Relaxed structures from a DFT study of O on C's site at the Si core of the 30° Shockley partial in SiC (F-43m)

They can include metastable forms and reference structures, such as a clean host or a free molecule. Learned potentials proposed many of the starting structures, and made any amorphous part.

The defect in the perfect supercell (C287OSi288), relaxed in r2SCAN:
576
Lattice="16.0065 -15.0911 0 16.0065 15.0911 0 0 0 12.3218" pbc="T T T"
C 16.007 -13.206 0
Si 17.786 -12.576 0
C 12.45 -10.693 -0.001
C 17.786 -10.69 0
Si 14.229 -10.062 0
Si 19.565 -10.06 0
C 8.894 -8.176 0
C 14.229 -8.176 0
C 19.567 -8.173 -0.001
Si 10.672 -7.547 -0.001
Si 16.008 -7.546 0
Si 21.344 -7.545 0.002
C 10.672 -5.66 0
C 16.009 -5.66 -0.001
Si 7.115 -5.031 0
Si 12.45 -5.031 0
Si 17.786 -5.03 -0.001
Si 23.118 -5.034 0.003
C 28.457 -3.152 0.012
C 7.115 -3.145 0
C 12.45 -3.145 -0.001
Si 3.558 -2.515 0.001
Si 8.893 -2.516 0
Si 14.228 -2.516 -0.001
C 3.558 -0.629 0
C 8.893 -0.629 0
C 14.228 -0.629 -0.001
C 30.234 -0.631 0.003
Si 0.003 0.001 0.002
Si 5.337 0 0
Si 10.671 -0.001 -0.001
Si 16.006 0 -0.001
Si 26.68 0.003 0.003
C 5.336 1.887 0
C 10.671 1.886 0
C 16.007 1.886 -0.001
C 26.678 1.881 -0.001
Si 7.114 2.515 0
Si 12.45 2.514 0
Si 17.784 2.515 -0.001
Si 28.457 2.514 0.002
C 7.115 4.403 0
C 12.45 4.402 0.001
C 17.785 4.401 0
C 23.122 4.399 -0.001
Si 8.893 5.028 0.002
Si 14.229 5.029 0.001
Si 19.563 5.031 -0.001
Si 24.9 5.029 0
C 8.894 6.919 0.002
C 14.229 6.916 0.002
C 19.564 6.917 0
Si 10.673 7.535 0.003
Si 16.009 7.544 0.002
Si 21.343 7.545 0
C 10.678 9.435 0.012
C 16.008 9.431 0.003
C 21.343 9.431 0.001
Si 12.462 10.053 0.012
Si 17.787 10.06 0.001
C 17.786 11.947 0.002
Si 14.24 12.578 0.004
Si 24.872 -2.494 0.088
Si 15.119 -12.577 1.541
C 15.118 -10.691 1.54
C 20.454 -10.689 1.54
Si 11.561 -10.063 1.54
Si 16.897 -10.061 1.54
C 11.561 -8.176 1.54
C 16.898 -8.175 1.54
C 22.233 -8.174 1.54
Si 8.004 -7.547 1.54
Si 13.34 -7.546 1.54
Si 18.677 -7.545 1.54
C 8.004 -5.66 1.54
C 13.34 -5.66 1.54
C 18.677 -5.659 1.538
C 24.013 -5.659 1.54
Si 9.783 -5.031 1.54
Si 15.119 -5.031 1.539
Si 20.455 -5.032 1.54
C 25.8 -3.152 1.541
C 4.447 -3.144 1.541
C 9.782 -3.145 1.54
C 15.118 -3.144 1.539
C 20.462 -3.144 1.533
Si 6.226 -2.516 1.541
Si 11.561 -2.516 1.54
Si 16.896 -2.516 1.538
Si 22.239 -2.511 1.54
C 0.89 -0.63 1.541
C 6.225 -0.629 1.54
C 11.56 -0.629 1.54
C 16.896 -0.629 1.538
C 22.233 -0.63 1.534
C 27.568 -0.632 1.541
Si 2.67 0 1.541
Si 8.004 -0.001 1.54
Si 13.339 0 1.54
Si 18.674 0.001 1.538
Si 24.008 -0.008 1.54
Si 29.35 0.001 1.544
C 2.668 1.886 1.54
C 8.004 1.887 1.54
C 13.339 1.886 1.54
C 18.674 1.887 1.538
C 24.013 1.879 1.534
C 29.346 1.885 1.541
Si 4.447 2.515 1.54
Si 9.783 2.514 1.54
Si 15.118 2.514 1.54
Si 20.452 2.515 1.538
Si 25.791 2.514 1.54
C 9.783 4.402 1.541
C 15.117 4.402 1.541
C 20.453 4.401 1.539
C 25.789 4.399 1.539
Si 6.226 5.03 1.541
Si 11.562 5.027 1.542
Si 16.897 5.03 1.541
Si 22.232 5.03 1.539
C 11.563 6.917 1.544
C 16.897 6.916 1.542
C 22.232 6.916 1.54
Si 8.004 7.541 1.543
Si 13.344 7.541 1.544
Si 18.676 7.545 1.541
C 13.343 9.429 1.546
C 18.675 9.432 1.542
Si 15.123 10.058 1.544
Si 20.454 10.06 1.541
C 15.119 11.945 1.544
Si 16.9 12.576 1.543
Si 25.794 -5.039 1.555
Si 27.577 -2.517 1.555
C 16.008 -13.205 3.081
Si 17.786 -12.576 3.081
C 12.451 -10.69 3.08
C 17.786 -10.69 3.08
Si 14.229 -10.061 3.081
Si 19.564 -10.061 3.081
C 8.894 -8.176 3.08
C 14.229 -8.175 3.08
C 19.565 -8.175 3.08
Si 10.672 -7.546 3.08
Si 16.008 -7.546 3.08
Si 21.342 -7.547 3.08
C 10.672 -5.66 3.08
C 16.008 -5.66 3.079
C 21.344 -5.66 3.079
Si 7.115 -5.031 3.081
Si 12.45 -5.031 3.08
Si 17.786 -5.03 3.079
Si 23.119 -5.032 3.084
C 7.114 -3.144 3.081
C 12.45 -3.145 3.08
C 17.788 -3.144 3.077
C 23.123 -3.146 3.075
C 28.46 -3.146 3.087
Si 3.558 -2.515 3.082
Si 8.893 -2.516 3.08
Si 14.228 -2.515 3.079
Si 19.564 -2.514 3.076
Si 24.894 -2.512 3.081
C 3.558 -0.629 3.081
C 8.893 -0.629 3.08
C 14.228 -0.629 3.079
C 19.564 -0.629 3.076
C 24.902 -0.631 3.076
C 30.236 -0.63 3.082
Si 0.002 0.001 3.081
Si 5.336 -0.001 3.081
Si 10.671 -0.001 3.08
Si 16.006 0 3.079
Si 21.339 0.002 3.076
Si 26.679 0.003 3.084
C 5.336 1.886 3.08
C 10.671 1.886 3.081
C 16.006 1.886 3.08
C 21.343 1.886 3.077
C 26.679 1.885 3.08
Si 7.114 2.514 3.081
Si 12.45 2.514 3.081
Si 17.784 2.516 3.079
Si 23.12 2.515 3.077
Si 28.457 2.516 3.08
C 7.115 4.401 3.081
C 12.45 4.401 3.082
C 17.785 4.401 3.08
C 23.122 4.4 3.077
Si 8.893 5.028 3.081
Si 14.228 5.029 3.083
Si 19.563 5.031 3.08
Si 24.9 5.03 3.079
C 8.894 6.916 3.082
C 14.229 6.916 3.084
C 19.564 6.917 3.081
Si 10.671 7.542 3.086
Si 16.008 7.545 3.082
Si 21.343 7.546 3.08
C 10.674 9.429 3.087
C 16.008 9.431 3.084
C 21.343 9.432 3.081
Si 12.452 10.059 3.084
Si 17.787 10.061 3.083
C 17.786 11.947 3.083
Si 14.232 12.577 3.087
Si 15.119 -12.576 4.621
C 15.118 -10.69 4.621
C 20.454 -10.69 4.621
Si 11.562 -10.061 4.621
Si 16.897 -10.061 4.621
C 11.562 -8.175 4.62
C 16.897 -8.175 4.62
C 22.233 -8.174 4.621
Si 8.005 -7.546 4.62
Si 13.34 -7.546 4.62
Si 18.675 -7.546 4.62
C 8.004 -5.66 4.621
C 13.34 -5.66 4.62
C 18.676 -5.659 4.619
C 24.011 -5.66 4.621
Si 9.783 -5.031 4.62
Si 15.118 -5.031 4.62
Si 20.454 -5.03 4.619
Si 25.787 -5.035 4.623
C 4.446 -3.144 4.622
C 9.783 -3.145 4.621
C 15.118 -3.144 4.619
C 20.452 -3.144 4.616
C 25.791 -3.146 4.616
Si 6.225 -2.516 4.621
Si 11.561 -2.516 4.62
Si 16.896 -2.515 4.617
Si 22.226 -2.517 4.613
Si 27.571 -2.513 4.624
C 0.89 -0.629 4.622
C 6.225 -0.629 4.621
C 11.561 -0.629 4.62
C 16.896 -0.629 4.618
C 22.232 -0.629 4.616
C 27.569 -0.63 4.621
Si 2.669 0 4.621
Si 8.004 -0.001 4.621
Si 13.339 0 4.62
Si 18.673 0 4.617
Si 24.01 0.005 4.613
Si 29.348 -0.001 4.622
C 2.669 1.886 4.621
C 8.004 1.886 4.621
C 13.339 1.887 4.621
C 18.675 1.886 4.618
C 24.009 1.887 4.617
C 29.346 1.885 4.621
Si 4.447 2.515 4.621
Si 9.782 2.514 4.621
Si 15.118 2.514 4.621
Si 20.453 2.517 4.617
Si 25.789 2.514 4.619
C 9.782 4.402 4.622
C 15.118 4.401 4.622
C 20.453 4.402 4.619
C 25.789 4.4 4.62
Si 6.225 5.029 4.621
Si 11.562 5.029 4.623
Si 16.897 5.03 4.621
Si 22.232 5.03 4.618
C 11.562 6.916 4.624
C 16.896 6.917 4.623
C 22.232 6.916 4.62
Si 8.005 7.544 4.622
Si 13.34 7.544 4.624
Si 18.676 7.545 4.622
C 13.339 9.432 4.626
C 18.675 9.431 4.623
Si 15.12 10.06 4.624
Si 20.454 10.06 4.622
C 15.118 11.946 4.625
Si 16.898 12.575 4.623
Si 24.887 -2.506 6.144
C 16.007 -13.205 6.161
Si 17.786 -12.576 6.161
C 12.451 -10.69 6.161
C 17.786 -10.69 6.161
Si 14.229 -10.061 6.16
Si 19.564 -10.061 6.16
C 8.894 -8.175 6.161
C 14.229 -8.175 6.161
C 19.564 -8.175 6.16
Si 10.672 -7.546 6.161
Si 16.007 -7.546 6.161
Si 21.341 -7.546 6.161
C 10.672 -5.66 6.161
C 16.008 -5.66 6.16
C 21.343 -5.66 6.16
Si 7.115 -5.031 6.161
Si 12.451 -5.031 6.161
Si 17.785 -5.03 6.16
Si 23.116 -5.032 6.155
C 7.115 -3.145 6.161
C 12.451 -3.145 6.16
C 17.783 -3.145 6.157
C 23.117 -3.146 6.152
C 28.456 -3.144 6.166
Si 3.557 -2.516 6.163
Si 8.893 -2.516 6.161
Si 14.229 -2.516 6.16
Si 19.557 -2.514 6.153
C 3.557 -0.629 6.162
C 8.893 -0.629 6.161
C 14.228 -0.629 6.16
C 19.562 -0.629 6.156
C 24.9 -0.625 6.152
C 30.235 -0.629 6.162
Si 0.001 0.001 6.162
Si 5.336 0 6.161
Si 10.671 0 6.161
Si 16.006 0 6.16
Si 21.335 0.005 6.154
Si 26.678 0.004 6.155
C 5.336 1.886 6.161
C 10.671 1.886 6.161
C 16.007 1.886 6.16
C 21.341 1.888 6.157
C 26.679 1.886 6.16
Si 7.114 2.514 6.161
Si 12.45 2.515 6.162
Si 17.785 2.515 6.159
Si 23.117 2.52 6.154
Si 28.457 2.516 6.161
C 7.115 4.401 6.161
C 12.45 4.403 6.164
C 17.786 4.401 6.161
C 23.121 4.403 6.158
Si 8.892 5.029 6.162
Si 14.228 5.03 6.162
Si 19.564 5.03 6.16
Si 24.9 5.031 6.16
C 8.893 6.917 6.162
C 14.228 6.917 6.164
C 19.565 6.916 6.161
Si 10.67 7.544 6.161
Si 16.007 7.545 6.164
Si 21.343 7.545 6.161
C 10.671 9.432 6.165
C 16.006 9.432 6.165
C 21.343 9.431 6.161
Si 12.449 10.062 6.168
Si 17.786 10.06 6.163
C 17.784 11.947 6.164
Si 14.229 12.577 6.162
Si 15.119 -12.577 7.701
C 15.118 -10.691 7.701
C 20.454 -10.689 7.701
Si 11.561 -10.062 7.701
Si 16.897 -10.061 7.701
C 11.562 -8.176 7.701
C 16.898 -8.175 7.701
C 22.233 -8.174 7.701
Si 8.005 -7.547 7.701
Si 13.34 -7.546 7.701
Si 18.676 -7.546 7.701
C 8.004 -5.66 7.701
C 13.34 -5.66 7.701
C 18.676 -5.659 7.7
C 24.011 -5.656 7.702
Si 9.783 -5.031 7.701
Si 15.119 -5.031 7.7
Si 20.452 -5.032 7.697
Si 25.79 -5.035 7.698
C 25.798 -3.15 7.685
C 4.447 -3.145 7.702
C 9.783 -3.145 7.701
C 15.118 -3.144 7.7
C 20.448 -3.144 7.695
Si 6.226 -2.516 7.702
Si 11.561 -2.516 7.701
Si 16.896 -2.516 7.699
Si 22.219 -2.506 7.678
Si 27.572 -2.515 7.698
C 0.889 -0.63 7.703
C 6.225 -0.629 7.702
C 11.561 -0.629 7.701
C 16.897 -0.629 7.7
C 22.225 -0.624 7.695
C 27.565 -0.631 7.702
Si 2.669 -0.001 7.702
Si 8.004 0 7.701
Si 13.339 -0.001 7.701
Si 18.674 0.001 7.698
Si 23.998 0.008 7.679
Si 29.349 0.002 7.7
C 2.668 1.886 7.702
C 8.004 1.887 7.701
C 13.339 1.886 7.701
C 18.674 1.886 7.699
C 24.008 1.89 7.697
C 29.346 1.885 7.701
Si 4.447 2.515 7.701
Si 9.783 2.515 7.702
Si 15.118 2.514 7.701
Si 20.452 2.515 7.699
Si 25.79 2.516 7.699
C 9.783 4.403 7.702
C 15.118 4.402 7.702
C 20.454 4.401 7.7
C 25.789 4.4 7.701
Si 6.226 5.03 7.701
Si 11.56 5.03 7.704
Si 16.897 5.029 7.701
Si 22.233 5.03 7.7
C 11.559 6.924 7.707
C 16.897 6.916 7.702
C 22.232 6.916 7.701
Si 8.003 7.542 7.699
Si 13.342 7.544 7.705
Si 18.676 7.545 7.702
C 13.338 9.433 7.707
C 18.675 9.431 7.703
Si 15.119 10.058 7.705
Si 20.454 10.06 7.702
C 15.11 11.946 7.708
Si 16.896 12.576 7.705
Si 24.759 -2.418 9.002
C 16.006 -13.206 9.242
Si 17.786 -12.576 9.242
C 12.45 -10.692 9.242
C 17.786 -10.69 9.241
Si 14.229 -10.062 9.242
Si 19.565 -10.061 9.242
C 8.894 -8.176 9.242
C 14.229 -8.176 9.241
C 19.566 -8.174 9.242
Si 10.672 -7.546 9.242
Si 16.008 -7.546 9.241
Si 21.342 -7.546 9.239
C 10.672 -5.66 9.241
C 16.008 -5.66 9.241
C 21.346 -5.658 9.24
Si 7.115 -5.031 9.242
Si 12.45 -5.031 9.241
Si 17.786 -5.03 9.24
Si 23.117 -5.034 9.238
C 23.101 -3.15 9.238
C 7.115 -3.145 9.242
C 12.45 -3.145 9.241
C 17.786 -3.145 9.24
Si 3.558 -2.515 9.242
Si 8.893 -2.516 9.241
Si 14.229 -2.516 9.241
Si 19.561 -2.513 9.239
C 3.557 -0.629 9.242
C 8.893 -0.629 9.241
C 14.228 -0.629 9.241
C 19.563 -0.629 9.239
C 24.9 -0.61 9.238
C 30.232 -0.631 9.242
Si 0.002 0 9.241
Si 5.336 0 9.242
Si 10.671 0 9.241
Si 16.006 0 9.24
Si 21.336 0.004 9.236
Si 26.681 0.005 9.239
C 5.336 1.887 9.242
C 10.672 1.886 9.242
C 16.007 1.886 9.241
C 21.342 1.886 9.24
C 26.678 1.882 9.241
Si 7.115 2.515 9.242
Si 12.45 2.514 9.241
Si 17.785 2.515 9.24
Si 23.118 2.517 9.24
Si 28.457 2.515 9.239
C 7.115 4.403 9.242
C 12.45 4.402 9.242
C 17.786 4.401 9.241
C 23.122 4.4 9.241
Si 8.893 5.029 9.241
Si 14.229 5.029 9.243
Si 19.564 5.03 9.241
Si 24.899 5.03 9.241
C 8.893 6.92 9.242
C 14.229 6.917 9.244
C 19.564 6.916 9.242
Si 16.008 7.544 9.242
Si 21.343 7.545 9.241
C 16.007 9.431 9.244
C 21.343 9.431 9.242
Si 12.455 10.057 9.243
Si 17.787 10.06 9.243
C 17.785 11.946 9.243
C 28.433 -3.148 9.254
Si 10.668 7.544 9.251
C 10.668 9.455 9.253
Si 14.229 12.58 9.251
Si 15.118 -12.579 10.782
C 15.117 -10.693 10.781
C 20.455 -10.687 10.782
Si 11.561 -10.062 10.782
Si 16.897 -10.062 10.781
C 11.561 -8.177 10.781
C 16.897 -8.175 10.781
C 22.238 -8.166 10.781
Si 8.004 -7.546 10.782
Si 13.34 -7.547 10.781
Si 18.676 -7.546 10.781
C 8.004 -5.66 10.782
C 13.34 -5.66 10.781
C 18.679 -5.659 10.78
C 24.024 -5.634 10.783
Si 25.803 -5.123 10.803
Si 9.783 -5.032 10.781
Si 15.118 -5.031 10.781
Si 20.458 -5.029 10.78
C 4.447 -3.144 10.782
C 9.783 -3.145 10.781
C 15.118 -3.145 10.781
C 20.456 -3.143 10.779
Si 6.226 -2.516 10.782
Si 11.561 -2.516 10.781
Si 16.897 -2.515 10.78
Si 22.225 -2.514 10.779
Si 27.659 -2.498 10.805
C 27.549 -0.65 10.783
C 0.889 -0.63 10.783
C 6.225 -0.629 10.782
C 11.561 -0.629 10.781
C 16.896 -0.629 10.78
C 22.234 -0.631 10.777
Si 2.669 0 10.782
Si 8.004 0 10.782
Si 13.339 -0.001 10.781
Si 18.673 0 10.78
Si 24.007 0.005 10.78
Si 29.35 -0.01 10.783
C 2.669 1.887 10.782
C 8.004 1.887 10.782
C 13.339 1.886 10.781
C 18.675 1.886 10.78
C 24.01 1.883 10.78
C 29.34 1.877 10.782
Si 4.448 2.516 10.782
Si 9.783 2.514 10.782
Si 15.118 2.514 10.781
Si 20.453 2.516 10.78
Si 25.789 2.51 10.781
C 9.783 4.403 10.782
C 15.118 4.401 10.782
C 20.453 4.401 10.781
C 25.789 4.397 10.781
Si 6.228 5.031 10.781
Si 11.563 5.028 10.783
Si 16.897 5.029 10.782
Si 22.232 5.029 10.781
C 11.563 6.919 10.784
C 16.897 6.916 10.783
C 22.232 6.916 10.782
Si 8.014 7.545 10.783
Si 13.344 7.541 10.784
Si 18.676 7.545 10.782
C 13.339 9.432 10.786
C 18.675 9.431 10.783
Si 15.123 10.058 10.785
Si 20.454 10.06 10.782
C 15.117 11.944 10.785
Si 16.899 12.575 10.783
O 25.877 -3.204 10.925
C 21.347 -5.657 12.32
C 17.787 -3.144 12.32
C 23.144 -3.148 12.304
Si 19.562 -2.513 12.318
C 19.565 -0.629 12.319
C 24.911 -0.648 12.304
Si 21.338 0.003 12.319
C 21.343 1.886 12.319
Si 23.118 2.515 12.319
